Relaxed crystal structures

LaCo3Ni2 (Cmmm), relaxed in r2SCAN:
{"group": "Cmmm", "cell": {"a": 5.197, "b": 8.474, "c": 3.935}, "sites": [["La", "2a", 0, 0, 0], ["Ni", "4f", 0.25, 0.25, 0.5], ["Co", "4i", 0, 0.3491, 0], ["Co", "2c", 0.5, 0, 0.5]]}

ThCo3Ni2 (Cmmm), relaxed in r2SCAN:
{"group": "Cmmm", "cell": {"a": 5.127, "b": 8.365, "c": 3.951}, "sites": [["Th", "2a", 0, 0, 0], ["Ni", "4f", 0.25, 0.25, 0.5], ["Co", "4i", 0, 0.3507, 0], ["Co", "2c", 0.5, 0, 0.5]]}

ThFeCo2Ni2 (Cmmm), relaxed in r2SCAN:
{"group": "Cmmm", "cell": {"a": 4.968, "b": 8.37, "c": 4.112}, "sites": [["Th", "2a", 0, 0, 0], ["Co", "4f", 0.25, 0.25, 0.5], ["Ni", "4i", 0, 0.3369, 0], ["Fe", "2c", 0.5, 0, 0.5]]}

YFeCo2Ni2 (Cmmm), relaxed in r2SCAN:
{"group": "Cmmm", "cell": {"a": 4.854, "b": 8.503, "c": 4.027}, "sites": [["Y", "2a", 0, 0, 0], ["Co", "4f", 0.25, 0.25, 0.5], ["Ni", "4i", 0, 0.3339, 0], ["Fe", "2c", 0.5, 0, 0.5]]}

ThFeNi4 (Cmmm), relaxed in r2SCAN:
{"group": "Cmmm", "cell": {"a": 5.088, "b": 8.334, "c": 4.006}, "sites": [["Th", "2a", 0, 0, 0], ["Ni", "4f", 0.25, 0.25, 0.5], ["Ni", "4i", 0, 0.3372, 0], ["Fe", "2c", 0.5, 0, 0.5]]}

ThCoNi4 (Cmmm), relaxed in r2SCAN:
{"group": "Cmmm", "cell": {"a": 4.937, "b": 8.415, "c": 4}, "sites": [["Th", "2a", 0, 0, 0], ["Ni", "4f", 0.25, 0.25, 0.5], ["Ni", "4i", 0, 0.3319, 0], ["Co", "2c", 0.5, 0, 0.5]]}

ThMnCo2Ni2 (Cmmm), relaxed in r2SCAN:
{"group": "Cmmm", "cell": {"a": 4.925, "b": 8.698, "c": 4.066}, "sites": [["Th", "2a", 0, 0, 0], ["Ni", "4f", 0.25, 0.25, 0.5], ["Co", "4i", 0, 0.3307, 0], ["Mn", "2c", 0.5, 0, 0.5]]}

ThMnNi4 (Cccm), relaxed in r2SCAN:
{"group": "Cccm", "cell": {"a": 4.917, "b": 8.692, "c": 8.125}, "sites": [["Th", "4a", 0, 0, 0.25], ["Ni", "4d", 0, 0.5, 0], ["Mn", "4e", 0.25, 0.25, 0], ["Ni", "4f", 0.25, 0.75, 0], ["Ni", "8h", 0, 0.3314, 0.25]]}
